Relaxed structures: amorphous Ge29Sb23In7Te41

A learned potential made each cell by melting and quenching, and DFT then relaxed it at 0 K.

A cell of the glass, with its volume free (29 Ge, 7 In, 23 Sb and 41 Te atoms), relaxed in r2SCAN+rVV10:
100
Lattice="14.718 0 0 0 14.718 0 0 0 14.718" pbc="T T T"
Sb 4.298 11.183 0.003
Ge 2.769 0.406 0.207
Ge 4.262 2.63 0.506
Te 11.726 0.505 0.566
Te 7.489 13.775 0.922
Te 1.246 5.442 1.13
Te 11.833 10.98 1.062
Sb 3.245 8.694 1.196
Ge 13.526 13.206 1.347
Ge 3.882 4.993 1.405
Te 0.514 1.443 1.503
Te 12.425 6.992 1.499
Sb 12.228 4.143 1.663
Ge 7.436 1.561 1.78
Ge 9.649 8.344 1.853
Te 7.318 10.131 1.867
Te 8.181 5.912 2.017
Te 3.815 13.374 2.021
Te 0.921 10.576 2.235
Ge 9.04 12.181 2.623
Ge 9.979 4.342 3.111
Sb 11.008 0.082 3.262
Te 5.371 2.081 3.302
Sb 1.298 3.503 3.326
Ge 1.325 13.066 3.297
Ge 9.216 2.009 3.364
Sb 12.691 10.078 3.611
Ge 4.292 5.926 3.749
Sb 4.675 8.59 3.671
Ge 13.445 3.992 3.994
Te 10.12 9.009 4.521
Ge 7.365 9.738 4.549
Te 7.218 12.546 4.788
Te 13.161 12.632 4.785
In 6.085 4.379 5.007
Sb 12.696 1.652 5.097
Te 1.974 6.079 5.05
Sb 2.362 9.175 5.324
Ge 10.347 4.994 5.459
Sb 12.805 6.162 5.514
Te 2.703 12.175 5.512
Te 8.127 1.539 5.745
Sb 1.004 1.175 5.955
Te 8.059 6.114 6.091
Sb 9.409 13.729 6.148
Sb 3.935 0.692 6.216
Sb 10.923 2.862 7.041
Sb 0.212 11.778 7.016
Te 4.56 3.302 7.309
Ge 0.684 3.466 7.366
Ge 13.129 4.409 7.564
Ge 2.543 5.19 7.601
Te 4.005 8.963 7.612
Te 11.934 10.802 7.831
Te 0.136 7.938 7.957
Sb 6.172 12.049 8.321
Te 7.967 9.381 8.436
Sb 0.352 14.354 8.373
Te 12.254 0.068 8.536
Te 3.918 13.969 8.656
Sb 8.573 13.634 8.926
Ge 9.728 11.211 9.217
Te 8.951 4.363 9.379
Sb 10.835 7.175 9.396
Ge 12.91 8.898 9.399
Ge 2.175 8.747 9.616
Te 5.367 6.044 9.701
Te 1.114 3.126 9.918
Ge 12.624 5.224 9.89
Te 1.395 11.392 10.032
Sb 6.242 1.968 10.083
In 6.625 8.307 10.729
Ge 11.013 3.557 10.796
Sb 3.576 1.157 10.982
Ge 6.89 4.393 11.096
Sb 11.745 0.991 11.186
Ge 14.053 10.273 11.2
In 5.919 12.057 11.151
Ge 10.307 10.656 11.523
Sb 14.603 1.276 11.65
Te 4.434 9.719 11.836
Te 14.313 5.842 11.852
In 3.043 6.693 11.893
Ge 10.57 8.185 11.878
Te 12.399 12.098 12.152
Te 7.76 1.429 12.479
Te 3.334 3.538 12.803
Te 4.581 13.914 12.8
Te 8.231 11.528 12.897
Te 8.23 7.877 13.034
Te 10.579 4.168 13.298
Te 0.459 9.012 13.25
In 12.121 6.687 13.437
Ge 9.337 14.076 13.628
In 7.825 5.075 13.704
In 0.562 3.281 13.757
Te 0.397 13.37 13.795
Ge 1.572 11.128 14.419
Ge 6.661 2.812 14.521
Te 5.045 6.777 14.559

A cell of the glass, with its volume free (29 Ge, 7 In, 23 Sb and 41 Te atoms), relaxed in r2SCAN+rVV10:
100
Lattice="14.7054 0 0 0 14.7054 0 0 0 14.7054" pbc="T T T"
Ge 7.842 9.406 0.317
In 7.282 0.589 0.663
Ge 8.528 7.108 0.955
Te 9.614 13.112 1.247
Te 13.153 2.7 1.315
Ge 0.157 13.635 1.344
Te 9.104 2.646 1.509
Te 3.636 4.874 1.688
Sb 1.699 8.348 1.779
Ge 12.196 7.302 2.1
Sb 4.488 7.532 2.109
Sb 12.819 10.016 2.073
Ge 8.448 10.952 2.148
Te 2.169 0.267 2.455
Sb 14.644 6.159 2.652
Te 4.367 11.493 2.702
Ge 11.179 1.778 2.896
Sb 0.705 3.163 3.041
Te 5.643 0.769 3.158
Ge 8.176 7.008 3.442
Ge 10.47 10.111 3.376
Te 13.278 13.134 3.359
In 5.237 3.659 3.65
Ge 6.673 11.135 3.825
In 9.848 14.316 3.791
Sb 14.687 10.174 4.333
Sb 7.928 4.458 4.374
Te 10.62 7.638 4.423
Ge 6.897 8.815 4.768
Te 11.428 3.421 4.897
Ge 1.928 14.131 4.995
Ge 14.246 0.069 5.226
Ge 13.92 2.585 5.246
Sb 2.854 11.501 5.178
Sb 7.546 0.62 5.262
Te 4.46 7.999 5.267
Te 10.756 11.96 5.293
Te 14.632 7.463 5.353
Te 3.031 3.51 5.531
Ge 6.902 12.736 5.711
Sb 3.532 0.91 6.623
Ge 13.841 11.088 6.784
Ge 8.712 11.605 6.944
Te 7.475 5.342 7.037
Te 8.097 9.069 7.094
Ge 0.063 4.021 7.204
Te 4.806 12.261 7.153
Te 13.283 13.655 7.41
Sb 2.078 7.699 7.495
Ge 4.639 6.553 7.581
Te 11.982 9.352 7.637
Sb 5.981 3.039 7.841
Te 12.409 5.354 7.876
Te 1.306 10.756 8.19
Te 9.689 1.577 8.277
Ge 13.811 7.572 8.745
Ge 2.045 0.894 8.962
Te 14.336 2.101 9.077
Sb 1.792 5.444 9.263
Sb 9.577 12.183 9.374
Te 4.423 8.653 9.484
In 10.899 3.793 9.718
In 1.422 13.088 9.844
Te 5.849 14.439 9.801
Sb 4.512 4.451 9.911
Ge 11.011 14.471 9.974
Sb 7.6 2.235 10.158
Sb 6.854 11.801 10.286
In 11.456 9.949 10.422
Te 8.53 5.136 10.57
Ge 3.229 2.251 10.722
Ge 2.371 7.523 10.872
Te 13.377 12.111 10.866
Te 8.94 8.683 11.236
Sb 14.406 4.231 11.336
Te 13.111 7.703 11.372
Te 3.319 11.754 11.514
Ge 4.639 0.687 11.983
In 6.159 7.305 12.007
Ge 0.705 9.132 12.023
Te 11.941 2.876 12.184
Sb 0.57 0.277 12.353
Te 9.681 14.662 12.366
Ge 8.024 12.624 12.538
Sb 1.707 2.849 12.864
Te 3.405 6.12 12.91
Ge 9.058 10.432 13.141
Sb 9.097 4.159 13.281
Te 6.011 2.354 13.424
Ge 13.196 12.173 13.469
Sb 3.051 13.751 13.457
Ge 1.343 7.5 13.916
Te 11.573 10.093 13.925
Sb 13.156 0.098 14.293
Te 5.326 9.2 14.328
Te 6.139 12.878 14.315
Te 14.343 5.591 14.366
Te 6.848 5.469 14.559
Te 10.736 6.208 14.567
Te 0.773 11.402 14.671

A cell of the glass, with its volume free (29 Ge, 7 In, 23 Sb and 41 Te atoms), relaxed in r2SCAN+rVV10:
100
Lattice="14.6136 0 0 0 14.6136 0 0 0 14.6136" pbc="T T T"
Te 10.125 11.6 0.132
Sb 0.374 14.053 0.166
Te 13.476 1.841 0.438
In 5.68 4.559 0.443
Sb 1.401 7.337 0.741
Te 8.471 4.22 1.056
Te 2.865 4.787 1.446
Sb 11.035 1.237 1.742
Ge 9.056 6.997 1.666
Ge 11.329 13.189 1.792
Ge 5.819 13.845 1.79
Te 5.031 1.855 1.884
Ge 5.398 8.169 1.869
Ge 9.059 9.72 1.855
Te 6.447 10.593 1.876
Te 12.869 5.057 2.036
Sb 13.814 12.334 2.288
Ge 3.043 8.304 2.623
Te 2.545 10.863 2.778
Sb 1.901 0.765 2.865
Te 13.622 8.49 3.365
Sb 11.185 6.776 3.501
Te 7.837 14.524 3.538
Te 6.756 6.764 3.618
Ge 9.965 12.92 3.809
In 7.448 3.174 3.904
Ge 14.35 14.344 3.999
Ge 12.324 1.125 4.082
Sb 3.812 13.613 4.248
Ge 14.327 4.681 4.265
Te 9.626 10.419 4.378
Sb 4.531 4.795 4.498
Sb 1.888 3.056 4.588
Ge 2.766 6.896 4.684
Sb 13.206 10.694 5.037
Te 10.108 4.301 5.051
Ge 12.516 3.294 5.217
Sb 1.452 10.29 5.463
Ge 0.396 6.75 5.605
Te 10.987 14.237 5.787
Te 6.154 11.584 5.987
Te 4.192 8.559 6.137
Ge 2.438 12.606 6.286
Ge 0.546 14.128 6.361
Te 4.878 0.625 6.48
Ge 7.45 13.954 6.515
Sb 1.344 1.943 7.199
Sb 7.556 2.696 7.194
Sb 4.926 4.233 7.359
Te 7.942 7.513 7.5
Te 1.859 5.322 7.643
Te 13.168 2.616 7.704
Te 12.033 7.05 7.659
Ge 5.348 6.849 7.762
Ge 4.452 12.697 7.847
Sb 13.109 9.798 7.901
Te 9.952 11.387 7.875
Sb 1.179 8.779 8.268
In 7.317 10.296 8.356
Te 13.754 13.111 8.359
Te 9.779 3.926 8.565
In 13.992 5.204 8.99
Te 11.01 0.333 9.431
Ge 6.846 1.563 9.598
Ge 4.657 10.375 9.733
Te 7.043 13.498 9.654
Sb 1.962 10.885 10.017
Ge 8.576 7.279 10.08
Te 4.591 7.686 10.102
Ge 11.083 7.29 10.157
Ge 9.18 2.021 10.318
Sb 9.73 12.579 10.391
Ge 4.501 2.37 10.45
In 0.737 14.055 10.579
Sb 0.142 7.432 10.91
Te 3.604 14.337 10.945
Te 0.202 2.327 10.984
Te 8.077 9.615 11.107
Te 7.227 5.292 11.178
Sb 12.559 9.309 11.158
Te 11.861 5.01 11.336
Te 2.837 5.086 11.811
In 12.455 1.182 12.062
Ge 1.973 9.126 12.053
Te 4.646 10.801 12.411
Te 13.389 13.094 12.557
Te 5.872 2.614 12.8
Te 9.809 1.864 12.882
In 9.372 4.855 13.008
Sb 13.724 6.012 13.341
Ge 3.112 7.248 13.299
Ge 3.977 13.471 13.577
Te 9.717 7.653 13.683
Ge 7.08 11.009 13.704
Sb 1.78 3.307 13.791
Te 6.77 13.747 13.767
Te 5.724 7.322 13.973
Sb 12.51 8.56 14.006
Ge 3.843 1.454 14.103
Te 0.711 10.064 14.147

A cell of the glass, with its volume free (29 Ge, 7 In, 23 Sb and 41 Te atoms), relaxed in r2SCAN+rVV10:
100
Lattice="14.7172 0 0 0 14.7172 0 0 0 14.7172" pbc="T T T"
Ge 2.287 1.795 0.006
Te 14.294 11.056 0.105
Te 8.376 12.716 0.091
Sb 3.702 11.481 0.198
Ge 12.542 12.991 0.282
Sb 8.188 5.493 0.714
Ge 12.089 4.152 0.811
Te 5.786 9.536 1.047
Sb 13.178 0.75 1.202
Te 12.452 6.915 1.349
Ge 9.889 7.575 1.338
Te 4.956 13.752 1.309
Ge 8.979 1.365 1.42
Sb 4.443 2.91 1.38
Sb 1.169 14.55 1.6
Te 1.477 8.367 1.802
In 4.198 7.301 1.934
Te 9.761 3.894 2.48
Ge 2.316 10.842 2.535
Te 11.422 11.99 2.461
Te 1.617 4.104 3.272
Sb 13.403 4.106 3.378
Ge 6.15 10.75 3.541
Te 9.746 8.874 3.645
Ge 1.286 1.507 3.741
Te 6.106 6.181 3.746
Sb 0.247 12.087 3.792
Sb 12.363 14.295 3.77
Ge 12.966 6.674 3.972
Te 7.096 1.609 4.491
Sb 0.769 7.576 4.475
Ge 7.205 8.538 4.52
In 9.732 0.457 4.577
In 4.465 3.626 4.578
Te 3.779 10.115 4.623
Ge 6.075 13.742 4.677
Te 3.476 0.72 4.864
Te 8.572 12.471 4.87
Ge 14.411 9.89 5.313
Sb 12.264 2.595 5.517
Ge 10.962 7.214 5.553
Ge 0.074 1.849 5.914
Sb 2.169 12.901 5.895
Ge 12.301 9.198 6.523
Te 14.361 5.669 6.98
Te 8.219 8.277 7.003
Te 8.663 4.212 7.129
Te 11.715 11.72 7.112
Sb 3.684 4.575 7.207
Ge 11.62 4.7 7.188
Sb 6.113 10.816 7.269
Ge 1.209 3.572 7.351
Ge 9.304 12.781 7.382
Te 5.15 13.564 7.41
Te 0.243 14.466 7.443
Te 10.363 0.522 7.488
Te 2.553 8.273 7.583
Sb 0.905 10.529 7.637
Ge 7.818 1.691 7.854
Sb 5.961 6.71 7.906
Sb 4.793 2.24 8.459
Ge 13.638 8.955 8.671
Ge 4.769 8.989 8.766
Ge 0.257 6.917 9.297
Sb 7.289 12.489 9.282
Sb 2.483 0.826 9.702
Te 11.822 3.573 9.74
Ge 9.133 4.609 9.733
Te 10.436 7.255 9.668
Sb 0.805 3.118 10.021
Sb 13.03 12.752 10.131
Ge 6.841 5.682 10.253
Ge 12.821 6.045 10.276
Te 8.197 2.123 10.609
Te 2.799 5.072 10.592
Te 1.905 11.94 10.603
Sb 12.612 9.962 10.899
Te 9.194 10.804 10.861
Sb 10.29 13.421 10.914
Sb 5.532 3.393 11.014
In 4.046 9.871 11.127
Te 5.448 12.137 12.038
Te 6.614 7.513 12.145
In 0.336 10.095 12.233
In 9.452 7.486 12.291
Te 14.081 14.443 12.256
Te 3.448 0.736 12.54
Te 13.392 6.541 12.748
In 1.489 5.651 13.032
Ge 1.714 13.288 13.01
Te 2.534 8.494 13.097
Ge 7.54 10.649 13.137
Te 9.942 4.907 13.313
Ge 10.568 13.519 13.55
Te 10.492 1.391 13.81
Ge 6.34 14.335 13.755
Te 0.276 3.292 14.01
Te 10.235 9.381 14.187
Te 6.873 2.298 14.568
Te 4.18 5.315 14.602

A cell of the glass, with its volume free (29 Ge, 7 In, 23 Sb and 41 Te atoms), relaxed in r2SCAN+rVV10:
100
Lattice="14.7181 0 0 0 14.7181 0 0 0 14.7181" pbc="T T T"
Ge 10.333 6.756 0.227
Ge 0.387 1.625 0.283
Te 5.304 3.67 0.292
Sb 12.819 5.847 0.286
Sb 0.035 13.479 0.468
Te 8.809 4.661 0.638
Te 7.654 0.907 0.832
Ge 0.928 8.612 0.801
Te 10.677 12.932 0.91
Ge 8.02 13.063 0.863
Te 2.075 5.824 1.026
Te 5.706 8.003 1.016
Sb 4.274 12.182 0.996
Te 13.843 10.823 1.353
Te 2.955 1.271 1.937
Te 11.704 3.014 2.13
Ge 4.574 5.757 2.132
Te 10.178 8.549 2.108
Ge 2.182 13.46 2.085
Ge 14.364 2.933 2.306
Sb 7.578 11.345 2.911
Ge 10.646 0.513 3.072
Ge 0.544 5.153 3.073
Te 13.181 6.747 3.071
In 7.7 7.674 3.071
Sb 4.821 10.259 3.054
Te 7.712 4.824 3.352
In 7.074 1.543 3.586
Ge 4.712 0.28 3.765
Te 1.727 8.861 3.977
Te 13.024 14.205 3.952
Ge 14.466 1.595 4.382
Ge 1.697 12.824 4.466
Sb 14.533 10.875 4.632
In 11.104 4.147 4.718
Sb 4.084 6.455 4.827
Te 7.309 13.242 4.924
Ge 10.054 13.375 5.188
Te 9.421 1.818 5.33
Sb 1.938 4.552 5.32
Te 10.482 10.58 5.274
Te 6.759 8.782 5.513
Te 3.89 11.766 5.508
Ge 1.441 0.29 5.65
Te 3.747 1.442 5.996
Sb 10.327 6.58 6.046
Te 13.462 3.302 6.14
Te 5.982 4.741 6.064
In 13.367 7.429 6.549
Sb 2.914 8.774 6.622
Ge 7.64 6.721 6.917
Ge 8.377 11.037 7.294
Te 1.327 6.37 7.411
Te 0.398 10.446 7.385
Sb 11.782 9.853 7.727
Sb 4.842 13.72 7.729
Te 9.856 13.464 7.934
Sb 0.404 0.139 8.076
Sb 12.658 12.614 8.077
Sb 10.787 5.184 8.545
In 9.342 1.746 8.953
Sb 2.408 12.838 9.087
Te 6.043 1.392 9.225
Te 1.878 2.312 9.197
Ge 14.485 4.309 9.21
Te 9.458 9.463 9.263
Te 6.6 7.457 9.453
Te 6.338 11.849 9.494
Sb 4.384 5.733 9.632
Te 12.787 6.843 9.591
Te 12.418 2.509 9.936
Sb 3.395 10.029 9.87
In 8.926 6.057 10.522
Te 0.779 9.244 10.624
Ge 5.342 3.439 10.761
Ge 12.769 12.868 10.759
Sb 10.189 12.299 11.226
Ge 13.507 0.524 11.315
In 6.842 14.023 11.305
Ge 1.188 1.127 11.434
Ge 2.61 13.873 11.573
Te 9.435 0.251 11.905
Te 7.688 3.811 11.885
Te 0.449 4.853 11.924
Ge 14.283 11.257 11.902
Ge 12.526 4.067 12.336
Te 3.882 6.497 12.331
Sb 4.81 9.256 12.286
Te 9.446 7.81 12.707
Ge 4.095 2.738 12.866
Te 4.641 0.1 13.058
Ge 1.609 2.808 13.145
Ge 1.375 12.377 13.105
Sb 14.079 7.791 13.368
Te 7.104 11.82 13.43
Te 12.663 1.628 13.625
Ge 12.909 10.144 13.666
Ge 6.717 5.714 13.78
Sb 10.311 10.83 13.761
Sb 2.753 10.296 14.126

A cell of the glass, with its volume free (29 Ge, 7 In, 23 Sb and 41 Te atoms), relaxed in r2SCAN+rVV10:
100
Lattice="14.5847 0 0 0 14.5847 0 0 0 14.5847" pbc="T T T"
Te 7.44 10.558 0.014
Te 4.198 5.69 0.178
Te 0.312 7.477 0.336
Sb 11.774 8.641 0.337
Ge 3.836 0.457 0.453
Ge 2.054 13.251 0.698
Ge 8.223 0.379 1.017
Ge 13.017 5.693 1.225
Ge 9.279 9.074 1.215
Te 3.504 9.449 1.316
Te 11.52 13.427 1.342
Sb 13.397 1.61 1.402
Te 8.469 6.584 1.528
Te 5.885 13.822 1.724
Te 0.446 3.982 1.987
Ge 2.412 6.912 2.011
Ge 5.637 4.088 2.098
Te 11.016 3.053 2.386
Te 14.346 10.516 2.42
Ge 6.231 11.184 2.38
Te 3.598 2.243 2.458
Ge 2.177 11.485 2.537
Ge 6.182 7.72 2.64
Ge 9.522 0.754 3.186
Te 8.48 12.318 3.515
Te 0.11 0.314 3.646
Ge 9.294 9.87 3.595
Te 12.663 6.78 3.805
Te 4.93 5.802 4.123
Te 7.328 2.22 4.242
Sb 13.025 12.298 4.227
Ge 5.029 0.681 4.312
Sb 0.654 7.852 4.475
Ge 7.459 8.585 4.622
In 14.042 4.389 4.657
Te 11.398 9.836 5.13
Ge 2.544 11.528 5.099
Te 3.679 9.159 5.298
Sb 12.509 2.077 5.372
Te 8.605 6.564 5.818
Te 3.46 2.483 5.995
Te 1.486 5.664 6.054
Ge 0.209 11.516 6.121
Ge 6.085 9.875 6.231
Te 6.21 12.52 6.207
Te 10.825 13.853 6.245
Ge 6.431 5.091 6.414
In 8.727 1.265 6.598
Te 10.377 3.545 6.699
Sb 1.774 0.454 6.871
Sb 14.123 9.058 6.894
Ge 3.672 12.845 6.889
Sb 10.081 11.312 7.464
Te 14.201 2.488 7.598
Te 4.985 6.704 8.166
Sb 14.027 13.116 8.154
Te 6.649 1.141 8.504
Sb 1.927 8.712 8.479
Ge 6.437 8.898 8.496
Ge 3.134 11.119 8.741
Sb 4.25 3.343 8.808
Sb 9.091 8.267 8.797
In 11.649 1.191 9.049
Te 12.606 6.096 9.046
Ge 12.374 11.155 9.079
Ge 6.587 13.104 9.414
Sb 8.066 5.602 9.465
Sb 2.727 0.684 9.703
Te 1.765 4.583 9.666
Te 9.266 13.213 9.657
Sb 10.641 4.347 10.12
Sb 1.398 12.645 10.245
Sb 14.447 9.767 10.267
Sb 5.254 10.524 10.318
Sb 0.372 2.058 10.802
Ge 13.261 7.523 11.133
Sb 11.004 11.584 11.441
Sb 7.875 1.878 11.534
Te 5.193 3.533 11.595
Sb 9.176 9.222 11.565
Te 13.621 14.003 11.829
Te 4.007 8.265 11.878
Te 6.598 13.998 12.117
In 4.05 0.979 12.339
Te 7.681 6.101 12.264
In 2.581 4.754 12.468
Ge 11.178 7.734 12.482
Te 10.68 1.162 12.587
Ge 10.67 5.332 12.596
Ge 0.261 6.175 12.572
Te 13.134 4.218 13.024
Te 3.287 12.218 13.138
Te 13.228 10.512 13.288
Te 1.472 2.237 13.423
Ge 2.192 9.721 13.43
Ge 5.964 7.74 13.794
Sb 9.559 13.379 13.837
In 9.989 3.457 14.338
Te 7.268 2.58 14.413
In 14.014 13.048 14.497
